Relaxed surfaces of Mn4C (Pm-3m)

Miller indices refer to the conventional cell with roughly a = 3.8 Å. A slab's termination, or an adsorbate's site, needn't be the most stable one. Unless it was free, the lattice is the bulk crystal's, which may come from another functional.

A (100) slab (2 C and 8 Mn atoms, net moment 4.7 μB), relaxed in RPBE with the first 5 atoms held:
10
Lattice="3.8488 0 0 0 3.8488 0 0 0 20.0532" pbc="T T F"
Mn 1.924 1.924 5.78
Mn 0 0 6.038
Mn 1.924 0 7.814
Mn 0 1.924 7.814
C 1.924 1.924 7.814
Mn 0 0 9.706
Mn 1.924 1.924 9.716
Mn 1.924 0 11.431
Mn 0 1.924 11.431
C 1.924 1.924 11.806

A (100) slab (2 C and 8 Mn atoms, net moment 5.1 μB), relaxed in RPBE with the first 5 atoms held:
10
Lattice="3.8488 0 0 0 3.8488 0 0 0 20.0532" pbc="T T F"
C 1.924 1.924 5.727
Mn 1.924 0 6.101
Mn 0 1.924 6.101
Mn 0 0 7.814
Mn 1.924 1.924 7.814
Mn 1.924 0 9.617
Mn 0 1.924 9.617
C 1.924 1.924 9.777
Mn 0 0 11.466
Mn 1.924 1.924 11.765

A (100) slab with H added as an adsorbate (4 C, 1 H and 16 Mn atoms, net moment 9.4 μB), relaxed in RPBE with the first 10 atoms held:
21
Lattice="3.8488 3.8488 0 -3.8488 3.8488 0 0 0 20.0532" pbc="T T F"
C -1.924 1.924 5.727
C 1.924 1.924 5.727
Mn 0 1.924 6.101
Mn -1.924 3.849 6.101
Mn 1.924 3.849 6.101
Mn 0 5.773 6.101
Mn 0 0 7.814
Mn -1.924 1.924 7.814
Mn 1.924 1.924 7.814
Mn 0 3.849 7.814
Mn 0 1.902 9.644
Mn 1.947 3.849 9.644
Mn -1.927 3.852 9.604
Mn -0.003 5.776 9.604
C -1.926 1.926 9.763
C -1.922 5.771 9.77
Mn -0.011 3.86 11.427
Mn -3.833 3.833 11.594
Mn -1.996 1.996 11.715
Mn 1.903 1.945 11.755
H -2.9 2.9 12.883

A (100) slab with H added as an adsorbate (4 C, 1 H and 16 Mn atoms, net moment 8.9 μB), relaxed in RPBE with the first 10 atoms held:
21
Lattice="3.8488 3.8488 0 -3.8488 3.8488 0 0 0 20.0532" pbc="T T F"
Mn -1.924 1.924 5.78
Mn 1.924 1.924 5.78
Mn 0 0 6.038
Mn 0 3.849 6.038
C -1.924 1.924 7.814
Mn 0 1.924 7.814
C 1.924 1.924 7.814
Mn -1.924 3.849 7.814
Mn 1.924 3.849 7.814
Mn 0 5.773 7.814
Mn 0 0 9.673
Mn -1.924 1.924 9.712
Mn 1.924 1.924 9.712
Mn 0 3.849 9.708
Mn 0 1.917 11.435
Mn -1.932 3.849 11.435
Mn 1.932 3.849 11.435
Mn 0 5.781 11.435
H 0 0 11.77
C -1.924 1.924 11.789
C 1.924 1.924 11.789

A (100) slab with H added as an adsorbate (4 C, 1 H and 16 Mn atoms, net moment 9.8 μB), relaxed in RPBE with the first 10 atoms held:
21
Lattice="3.8488 3.8488 0 -3.8488 3.8488 0 0 0 20.0532" pbc="T T F"
C -1.924 1.924 5.727
C 1.924 1.924 5.727
Mn 0 1.924 6.101
Mn -1.924 3.849 6.101
Mn 1.924 3.849 6.101
Mn 0 5.773 6.101
Mn 0 0 7.814
Mn -1.924 1.924 7.814
Mn 1.924 1.924 7.814
Mn 0 3.849 7.814
Mn 0 1.924 9.538
Mn -1.924 3.849 9.624
Mn 1.924 3.849 9.624
Mn 0 5.773 9.674
C -1.919 1.924 9.774
C 1.919 1.924 9.774
Mn 0 0.074 11.532
Mn 0 3.774 11.532
Mn -1.925 1.924 11.753
Mn 1.925 1.924 11.753
H 0 1.924 12.439

A (100) slab (4 C and 16 Mn atoms, net moment 10.1 μB), relaxed in RPBE with the first 10 atoms held:
20
Lattice="3.8488 3.8488 0 -3.8488 3.8488 0 0 0 20.0532" pbc="T T F"
C -1.924 1.924 5.727
C 1.924 1.924 5.727
Mn 0 1.924 6.101
Mn -1.924 3.849 6.101
Mn 1.924 3.849 6.101
Mn 0 5.773 6.101
Mn 0 0 7.814
Mn -1.924 1.924 7.814
Mn 1.924 1.924 7.814
Mn 0 3.849 7.814
Mn 0 1.925 9.615
Mn -1.925 3.849 9.616
Mn 1.923 3.849 9.615
Mn 0 5.774 9.616
C -1.925 1.925 9.779
C 1.925 1.924 9.778
Mn -0.009 0.009 11.467
Mn 0.004 3.844 11.468
Mn -1.934 1.934 11.769
Mn -1.921 5.77 11.768
